Relaxed surfaces of In2BeO4 (Pnma)

Miller indices refer to the conventional cell with roughly a = 10.6 Å, b = 6.2 Å, c = 4.8 Å. A slab's termination, or an adsorbate's site, needn't be the most stable one. Unless it was free, the lattice is the bulk crystal's, which may come from another functional.

A (210) slab (12 Be, 24 In and 48 O atoms), relaxed in r2SCAN:
84
Lattice="4.8125 0 0 0 16.3593 0 0 0 27.6336" pbc="T T F"
O 3.448 5.236 7.116
In 4.714 6.567 7.812
O 1.178 8.139 8.155
O 3.608 10.857 8.608
O 3.717 2.434 8.688
In 2.574 4.223 8.685
In 0.032 12.444 8.938
O 1.299 5.813 9.295
O 0.993 14.151 9.28
Be 1.992 7.355 9.42
O 3.582 7.381 9.483
In 4.775 9.237 9.489
O 3.524 15.554 9.565
In 2.561 1.03 9.701
Be 0.188 15.377 9.786
O 1.304 2.833 9.993
Be 4.527 2.89 10.043
Be 2.777 11.104 10.049
O 1.195 11.031 10.055
O 3.794 4.394 10.473
O 3.475 12.563 10.568
O 1.257 7.985 10.828
O 1.087 16.212 10.792
In 4.771 6.216 11.049
In 2.432 14.364 10.997
O 3.497 10 11.108
O 3.784 1.888 11.244
In 2.403 3.418 11.809
In 0.009 11.451 11.906
O 1.063 4.983 12.424
O 1.337 13.12 12.375
In 2.346 8.857 12.476
In 0.069 0.732 12.592
O 3.505 15.303 12.628
O 3.706 7.12 12.671
O 1.102 2.499 13.272
O 1.37 10.628 13.303
Be 0.34 3.965 13.595
O 3.562 3.968 13.623
Be 2.084 12.113 13.586
O 3.67 12.122 13.624
In 4.809 13.978 13.779
In 2.403 5.812 13.854
O 1.264 7.668 14.01
Be 4.49 7.677 14.047
O 1.156 15.822 14.011
Be 2.747 15.824 14.038
O 3.776 9.162 14.33
O 3.509 0.932 14.362
In 2.475 2.699 15.042
O 1.099 4.487 15.006
O 1.3 12.67 14.963
In 4.752 10.933 15.158
O 3.469 14.806 15.209
O 3.743 6.669 15.259
In 2.415 8.339 15.727
In 4.81 0.012 15.824
O 1.378 1.543 16.39
O 1.091 9.79 16.526
In 0.026 5.426 16.637
In 2.365 13.573 16.585
O 3.493 3.578 16.842
O 3.663 11.804 16.805
O 1.069 7.227 17.066
O 1.388 15.396 17.16
Be 2.121 0.541 17.59
O 3.71 0.598 17.64
Be 0.371 8.686 17.584
O 3.601 8.759 17.579
Be 2.595 4.412 17.848
In 0.155 2.401 17.933
O 1.118 4.236 18.069
In 2.369 10.553 18.144
O 1.176 12.408 18.15
Be 4.398 12.435 18.213
O 3.706 13.977 18.339
O 3.399 5.639 18.354
In 2.438 7.346 18.695
O 1.311 0.996 18.946
In 0.168 15.566 18.949
O 1.202 8.933 19.025
O 3.584 11.651 19.478
In 2.308 13.222 19.822
O 1.042 14.554 20.518

A (121) slab (20 Be, 40 In and 80 O atoms), relaxed in r2SCAN:
140
Lattice="11.4668 0 0 4.0395 10.9125 0 0 0 26.978" pbc="T T F"
O 4.256 3.765 7.142
O 10.182 1.545 7.392
O 7.583 0.389 7.554
O 4.233 1.211 7.559
Be 3.556 2.613 7.851
O 12.105 7.924 7.936
O 6.635 8.525 7.949
O 9.425 9.025 8.079
In 7.768 10.25 8.083
Be 8.934 1.023 8.201
In 6.18 1.672 8.324
In 5.442 4.879 8.28
Be 11.671 6.489 8.343
In 11.815 1.922 8.362
In 8.337 7.307 8.362
In 14.083 7.517 8.379
O 3.941 9.134 8.402
O 12.966 5.663 8.606
O 10.182 6.097 8.735
O 7.454 5.425 8.796
O 4.623 6.696 8.767
Be 5.27 8.334 8.783
O 2.287 2.525 8.872
In 11.335 9.631 8.886
O 8.247 2.38 9.056
In 9.279 4.14 9.199
O 5.51 3.238 9.532
O 13.132 10.795 9.63
O 11.16 3.409 9.796
O 6.241 0.371 10.065
O 7.627 10.586 10.134
O 0.361 0.899 10.244
In 13.039 4.463 10.313
In 14.937 9.895 10.367
O 8.092 7.37 10.509
O 5.376 8.582 10.5
Be 7.514 5.825 10.604
O 14.001 7.865 10.55
In 2.358 1.27 10.846
Be 4.956 0.191 10.942
In 8.044 1.259 10.896
In 4.332 6.758 10.93
O 11.337 8.52 10.85
In 10.082 6.792 10.956
Be 11.256 2.296 11.051
O 8.841 4.974 11.113
O 3.419 4.804 11.366
O 6.156 5.603 11.352
O 12.046 6.051 11.375
Be 12.669 7.669 11.369
O 4.308 1.639 11.632
In 5.312 3.509 11.572
In 7.16 8.996 11.583
O 9.896 2.085 11.847
O 1.189 2.817 11.811
O 9.049 10.06 12.239
O 7.147 2.693 12.306
O 15.032 10.018 12.539
O 6.255 10.768 12.571
O 7.793 0.227 12.797
In 8.978 3.77 12.953
Be 3.466 5.143 13.037
O 12.747 7.984 13.027
In 10.899 9.249 12.967
O 4.067 6.742 13.054
O 9.972 7.229 13.091
O 7.289 7.869 13.414
Be 4.916 10.548 13.392
In 4.04 0.627 13.489
In 9.773 0.627 13.489
In 6.059 6.083 13.489
In 11.793 6.083 13.489
Be 7.203 1.619 13.586
O 4.829 4.297 13.564
O 2.146 4.937 13.887
O 8.051 5.424 13.924
Be 8.652 7.024 13.941
In 1.219 2.917 14.011
O 10.839 4.182 13.951
In 3.141 8.397 14.025
O 11.753 1.027 14.181
O 5.864 1.399 14.407
O 8.553 2.149 14.439
O 3.07 2.106 14.739
O 4.972 9.473 14.672
O 13.689 10.082 15.131
O 10.929 9.35 15.167
O 7.81 10.527 15.346
In 4.959 3.171 15.395
In 6.807 8.657 15.406
Be 10.917 4.498 15.609
O 11.54 6.116 15.603
O 5.963 6.563 15.626
O 8.699 7.362 15.612
O 3.278 7.193 15.865
Be 12.329 9.87 15.927
Be 3.123 1.063 16.036
In 2.037 5.374 16.022
In 7.787 5.409 16.048
O 12.248 3.646 16.128
In 4.075 10.907 16.082
In 9.761 10.896 16.132
O 9.584 4.302 16.428
Be 4.605 6.342 16.374
O 6.743 3.584 16.478
O 4.027 4.797 16.469
In 8.649 2.272 16.611
O 7.718 0.356 16.734
In 10.546 7.703 16.665
O 4.491 1.581 16.844
O 1.838 0.883 16.913
O 12.426 8.757 17.182
O 10.454 1.372 17.348
O 6.609 8.929 17.446
In 14.306 8.027 17.779
O 3.872 9.786 17.922
In 12.251 2.536 18.092
O 9.832 9.642 18.106
Be 6.848 3.833 18.195
O 7.496 5.47 18.211
O 13.404 6.07 18.243
O 4.664 6.741 18.182
O 10.62 6.503 18.372
O 8.178 3.032 18.576
In 9.502 4.649 18.599
In 3.782 4.86 18.617
Be 11.914 5.678 18.635
In 11.77 10.244 18.616
In 6.676 7.288 18.698
In 5.938 10.495 18.654
Be 10.611 0.231 18.777
In 4.351 1.916 18.895
O 2.693 3.142 18.899
O 5.483 3.641 19.029
O 11.481 4.243 19.042
Be 8.563 9.554 19.127
O 3.846 0.043 19.419
O 0.496 0.865 19.424
O 13.404 10.622 19.586
O 7.863 8.401 19.836

A (110) slab (8 Be, 16 In and 32 O atoms), relaxed in r2SCAN:
56
Lattice="4.8125 0 0 0 12.2918 0 0 0 24.5556" pbc="T T F"
O 3.575 11.162 7.141
O 3.284 4.503 7.384
O 3.611 7.886 7.643
O 4.266 2.225 7.755
Be 4.576 3.785 7.804
In 4.714 0.147 8.146
In 2.413 6.205 8.071
In 2.672 9.685 8.216
In 2.392 2.905 8.578
O 0.893 4.441 8.7
O 1.218 7.688 9.013
Be 4.452 7.775 9.044
O 1.435 1.206 9.272
O 1.34 10.944 9.3
O 3.701 6.409 9.821
O 3.776 9.068 9.981
Be 2.106 12.2 10.076
O 3.702 12.244 10.097
O 3.468 3.247 10.372
In 0.003 4.917 10.792
In 0.017 1.588 10.935
In 2.371 7.695 10.875
In 0.006 10.581 11.081
O 1.349 12.283 11.592
O 1.128 3.262 11.761
Be 2.721 3.259 11.838
O 1.068 6.341 11.948
O 1.071 8.977 11.982
O 3.478 1.909 12.573
O 3.474 4.546 12.608
Be 0.315 7.627 12.717
O 3.535 7.625 12.794
O 3.755 10.895 12.964
In 2.412 0.305 13.475
In 2.424 9.298 13.62
In 4.777 3.191 13.68
In 2.409 5.969 13.764
O 1.062 7.639 14.184
O 1.296 10.935 14.459
Be 4.512 10.978 14.48
O 1.369 1.819 14.574
O 1.295 4.478 14.734
O 3.841 9.681 15.283
O 3.746 12.234 15.255
Be 2.046 3.112 15.512
O 3.624 3.199 15.542
O 3.299 6.446 15.856
In 4.799 7.981 15.978
In 0.266 1.202 16.339
In 2.308 10.74 16.41
In 0.007 4.682 16.484
Be 2.17 7.101 16.752
O 1.86 8.662 16.801
O 1.204 3.001 16.913
O 0.878 6.383 17.172
O 1.169 12.016 17.415

A (201) slab (12 Be, 24 In and 48 O atoms), relaxed in r2SCAN with the first 32 atoms held:
84
Lattice="6.2327 0 0 0 14.3137 0 0 0 25.2579" pbc="T T F"
O 4.675 4.555 10.732
O 4.675 11.502 10.964
In 4.675 6.641 11.14
O 1.558 11.976 11.11
O 1.558 4.746 11.19
In 0 3.236 11.371
In 3.116 3.236 11.371
O 4.675 1.726 11.551
O 4.675 8.81 11.631
In 1.558 14.145 11.601
O 1.558 9.284 11.777
O 1.558 1.917 12.009
Be 1.558 10.92 12.296
Be 4.675 0.647 12.716
O 3.353 13.92 12.801
O 5.996 13.92 12.801
O 3.353 6.615 12.964
O 5.996 6.615 12.964
In 4.675 12.107 13.001
In 0 8.775 13.152
In 3.116 8.775 13.152
In 1.558 5.443 13.302
O 0.237 10.934 13.339
O 2.879 10.934 13.339
O 0.237 3.629 13.502
O 2.879 3.629 13.502
Be 1.558 2.589 13.587
Be 4.675 6.63 14.007
O 4.675 1.319 14.294
O 4.675 8.265 14.526
In 4.675 3.405 14.702
O 1.558 8.739 14.672
O 4.675 7.772 7.22
O 1.558 1.025 7.527
O 1.558 4.946 7.64
O 1.558 7.829 7.676
In 0.012 6.421 7.817
In 3.104 6.421 7.817
In 4.675 9.71 7.812
O 4.675 5.075 8.012
O 4.675 11.748 7.999
In 1.558 2.907 8.07
O 1.558 12.579 8.231
Be 1.558 14.192 8.548
Be 4.675 3.944 9.119
O 3.382 2.894 9.228
O 5.967 2.894 9.228
In 4.675 1.062 9.503
O 3.328 9.796 9.465
O 6.021 9.796 9.465
In 0.006 12.039 9.484
In 3.11 12.039 9.484
In 1.558 8.682 9.702
O 0.171 14.218 9.746
O 2.945 14.218 9.746
O 0.258 6.797 9.98
O 2.858 6.797 9.98
Be 1.558 6.017 10.348
Be 4.675 9.92 10.517
O 1.558 1.504 14.694
In 3.144 14.297 14.967
In 6.205 14.297 14.967
O 4.675 5.538 15.146
O 4.675 12.794 15.12
In 1.558 10.914 15.231
O 1.558 5.723 15.427
O 1.558 12.993 15.639
Be 4.675 11.511 16.006
Be 1.558 8.026 16.1
O 3.398 10.679 16.294
O 5.951 10.679 16.294
In 4.675 8.972 16.505
In 1.558 2.179 16.732
O 3.312 3.437 16.668
O 6.037 3.437 16.668
In 3.178 5.723 16.677
In 6.171 5.723 16.677
O 0.182 7.759 16.868
O 2.934 7.759 16.868
O 0.277 0.477 17.033
O 2.84 0.477 17.033
Be 1.558 13.939 16.967
Be 4.675 3.688 17.436
O 4.675 5.13 18.036

A (111) slab (12 Be, 24 In and 48 O atoms), relaxed in r2SCAN with the first 33 atoms held:
84
Lattice="7.8745 0 0 2.9412 11.2583 0 0 0 25.1038" pbc="T T F"
O 4.417 1.964 10.765
O 3.535 5.156 10.83
Be 3.972 6.815 10.824
O 8.88 10.335 10.755
O 2.461 7.555 10.873
In 0 0 11.132
In 1.471 5.629 11.132
O 8.355 3.704 11.39
Be 6.843 4.443 11.439
O 7.281 6.102 11.433
O 1.936 0.923 11.509
O 6.398 9.294 11.499
Be 7.91 9.895 11.932
O 4.552 7.008 12.393
O 5.873 4.033 12.627
O 7.259 1.222 12.83
In 5.203 1.918 12.788
In 3.937 4.985 12.924
In 6.608 7.518 12.868
O 3.343 10.057 12.855
In 5.408 10.614 12.924
In 1.266 2.451 12.98
O 8.489 8.748 13.018
O 7.472 11.171 12.992
In 2.671 8.052 13.06
O 2.001 5.937 13.221
O 3.322 2.961 13.455
Be 7.839 0.074 13.916
O 1.476 0.676 14.349
O 5.939 9.046 14.339
O 8.468 3.868 14.414
Be 8.906 5.526 14.409
O 7.394 6.266 14.458
O 6.384 6.506 7.223
O 0.861 0.94 7.282
O 5.453 8.885 7.358
In 4.351 7.043 7.536
Be 6.727 8.022 7.455
In 2.734 1.329 7.619
O 4.601 2.115 7.818
O 2.313 7.327 7.845
O 3.487 5.098 7.911
O 9.456 10.607 7.951
Be 2.149 5.818 8.176
Be 0.045 0.038 8.269
O 7.547 8.261 8.817
O 8.814 5.238 9.006
In 9.599 8.873 9.15
In 5.371 0.607 9.153
O 3.306 0.099 9.315
In 8.21 3.136 9.311
In 4.241 3.705 9.288
In 6.851 6.22 9.25
O 2.332 2.575 9.387
O 7.354 1.302 9.54
In 5.604 9.361 9.453
O 3.611 10.119 9.463
O 4.96 7.24 9.691
O 6.304 4.211 9.85
Be 2.951 1.369 10.356
In 6.429 4.294 14.732
In 7.889 9.941 14.669
O 4.354 4.759 15.044
O 5.382 2.421 15.085
Be 3.841 3.117 15.067
O 9.79 10.898 15.095
O 3.336 8.208 15.178
Be 5.004 8.738 15.649
O 1.651 5.776 16.071
In 3.645 6.35 16.078
In 2.197 0.709 16.298
O 2.898 2.72 16.288
O 7.196 11.195 16.418
In 6.26 1.183 16.496
In 1.043 3.669 16.516
In 7.397 6.777 16.496
O 5.383 7.388 16.539
O 8.272 8.721 16.625
In 2.605 9.593 16.637
O 4.618 9.968 16.672
O 7.092 4.712 16.831
O 8.216 1.742 16.97
Be 7.97 10.15 17.286
O 9.254 10.759 17.879

A (211) slab (16 Be, 32 In and 64 O atoms), relaxed in r2SCAN with the first 45 atoms held:
112
Lattice="7.8745 0 0 -1.9921 13.0491 0 0 0 27.5135" pbc="T T F"
O 4.943 7.358 11.426
O 1.936 0.784 11.495
In 1.675 8.976 11.521
In 5.612 9.436 11.852
O 3.535 5.041 12.005
O 3.556 10.117 12.003
O 0.48 3.49 12.145
O -1.59 11.421 12.206
Be 6.843 4.188 12.395
In 1.471 5.413 12.425
In 0.475 11.937 12.425
Be 3.972 6.637 12.455
O 2.539 12.454 12.644
O 2.461 7.335 12.706
O 7.259 0.709 12.847
O -0.594 5.784 12.845
In 5.203 1.389 12.998
In 1.266 1.85 13.329
O 5.873 3.467 13.424
O 1.005 10.041 13.355
Be 5.847 12.356 13.577
O 6.398 8.836 13.785
O 3.322 2.209 13.926
In 3.937 4.301 13.971
O 4.552 6.392 14.017
In 2.941 10.825 13.971
O -0.516 12.815 14.158
Be 0.035 9.295 14.366
O 2.001 5.134 14.518
In 6.608 6.752 14.614
O 4.877 11.609 14.588
In 2.671 7.212 14.945
O 0.594 2.817 15.098
O 0.615 7.893 15.096
O 5.414 1.266 15.237
O 3.343 9.197 15.299
Be 3.902 1.964 15.488
In 6.404 3.189 15.518
Be 1.031 4.414 15.548
In 5.408 9.713 15.518
O -0.402 10.23 15.736
O -0.48 5.111 15.798
O 4.34 3.561 15.938
O 2.326 11.534 15.94
In 0.27 12.214 16.091
O 0.885 2.009 7.403
O 4.768 13.031 7.605
In 2.766 2.091 7.876
O 3.614 0.148 8.203
Be 0.127 0.901 8.178
O 4.617 2.815 8.312
O -0.628 10.088 8.27
In 5.335 11.274 8.501
O 6.331 7.375 8.879
In 0.653 11.546 8.86
In 5.382 0.933 8.991
O 3.418 5.697 9.143
O -1.069 12.716 9.11
Be -1.107 8.903 9.247
In 4.314 7.61 9.354
O 7.285 1.719 9.584
Be 2.102 6.366 9.618
O 5.173 9.565 9.622
O 2.276 7.91 9.762
O 2.332 2.888 9.918
In 0.308 3.518 9.988
In 4.286 4.027 10.107
O 3.994 12.251 10.22
O 0.903 5.605 10.252
O 1.526 11.062 10.686
Be 2.908 1.766 10.835
O 6.301 4.431 10.773
In 6.865 6.565 10.755
In 7.795 0.11 10.919
O -0.404 8.689 10.859
O 4.438 1.901 11.026
Be 3.04 11.517 11.252
In 4.223 12.691 16.435
O 2.899 1.246 16.466
O 5.959 7.814 16.489
Be 2.909 10.148 16.62
O 3.37 6.643 17.03
O -1.583 13.007 17.045
In 0.015 8.595 17.057
In 0.957 2.089 17.209
O 1.57 4.23 17.189
O 4.401 10.604 17.199
In 3.728 4.565 17.646
Be 5.034 7.12 17.645
O 1.947 9.386 17.625
O 6.911 3.006 17.729
In -0.405 5.096 17.925
O 5.507 5.685 18.118
O 5.49 0.566 18.171
O 0.612 12.084 18.388
In 3.508 1.088 18.535
O 0.498 6.93 18.584
In 2.619 7.674 18.746
Be -0.89 12.773 18.68
O 4.333 2.977 18.794
Be 5.848 2.384 18.875
O 4.603 8.105 18.905
O -0.658 9.302 19.001
O 1.513 1.258 19.051
In 5.18 10.099 19.112
In 1.513 10.554 19.412
Be 0.175 8.149 19.607
O -1.814 11.92 19.637
O 3.419 11.107 20.058
In 4.373 13.011 20.056
O 6.244 1.905 20.308
O 1.48 8.61 20.282

A (310) slab (16 Be, 32 In and 64 O atoms), relaxed in r2SCAN:
112
Lattice="4.8125 0 0 0 21.491 0 0 0 25.6783" pbc="T T F"
O 3.775 0.878 7.081
O 0.953 20.115 7.316
O 0.966 15.092 7.371
O 3.646 6.686 7.533
O 3.125 16.891 7.524
In 2.518 2.271 7.573
O 1.259 3.913 7.61
In 2.397 8.29 7.577
O 1.506 10.082 7.612
O 3.776 11.584 7.569
In 4.785 13.335 7.714
Be 2.401 15.533 7.689
Be 2.313 11.364 7.911
In 2.321 18.819 7.872
O 3.304 14.527 8.585
In 0.061 21.487 8.591
In 2.48 5.227 8.696
O 1.43 12.316 8.817
O 1.247 7.131 8.93
Be 4.478 7.184 8.903
In 4.659 16.238 8.879
Be 0.442 3.356 8.984
O 3.67 3.443 9.05
O 3.781 8.737 9.132
O 1.116 1.84 9.169
In 0.042 10.534 9.269
O 3.477 19.854 9.275
O 1.239 17.715 9.355
O 3.764 6.313 10.143
O 1.197 4.277 10.265
In 2.351 13.631 10.363
O 3.481 0.675 10.503
O 1.214 15.42 10.513
O 1.141 20.605 10.496
Be 2.718 20.697 10.492
O 3.767 11.834 10.61
Be 1.986 16.923 10.644
O 3.578 16.917 10.638
In 4.755 18.807 10.643
In 2.444 7.855 10.69
In 2.508 2.559 10.764
O 1.131 9.594 10.822
In 0.109 5.431 11.697
O 1.287 12.558 11.927
Be 4.511 12.581 11.942
O 3.449 19.922 11.884
In 0.027 0.092 12.019
In 2.461 10.715 12.027
O 3.718 14.075 11.974
O 1.27 17.688 11.952
O 3.556 3.783 12.231
O 1.073 7.335 12.208
Be 0.37 8.848 12.219
O 3.597 8.872 12.216
In 4.71 15.97 12.296
O 1.409 1.675 12.422
O 3.815 11.782 13.256
O 1.15 9.674 13.447
In 2.304 18.978 13.382
O 1.191 4.585 13.463
Be 2.776 4.609 13.46
O 3.479 6.122 13.47
Be 2.104 0.876 13.736
In 0.055 2.742 13.652
In 2.433 13.364 13.66
O 3.677 17.26 13.726
O 1.312 20.873 13.704
O 3.694 0.899 13.751
O 1.043 15.025 13.794
In 2.516 8.026 13.982
O 3.537 3.863 14.857
In 0.101 10.898 14.914
In 0.038 5.602 14.988
In 2.349 16.141 15.035
O 1.172 18.031 15.04
Be 4.392 18.024 15.034
O 1.361 1.623 15.069
O 1.075 12.781 15.175
Be 0.312 14.251 15.186
O 3.547 14.343 15.182
O 3.62 19.527 15.165
In 4.757 21.316 15.315
O 3.604 9.18 15.413
O 1.358 7.144 15.536
O 3.645 17.233 16.324
In 2.448 2.923 16.409
O 1.071 15.094 16.404
O 1.374 4.72 16.546
O 3.523 11.617 16.51
O 1.263 10.014 16.628
O 3.653 6.326 16.748
Be 2.848 10.101 16.695
Be 2.071 6.273 16.775
In 2.253 18.71 16.8
O 3.836 1.14 16.861
In 0.074 8.23 16.983
In 2.467 13.461 17.087
O 0.898 20.421 17.093
Be 4.719 2.093 17.767
In 4.728 16.129 17.806
In 2.379 0.122 17.964
Be 4.807 19.415 17.989
O 1.369 1.873 18.109
O 3.913 3.375 18.066
In 4.803 5.167 18.102
O 1.239 6.771 18.145
O 3.666 9.544 18.068
In 0.112 11.186 18.106
O 0.718 18.057 18.154
O 3.372 19.856 18.308
O 3.36 14.833 18.363
O 1.369 12.578 18.598
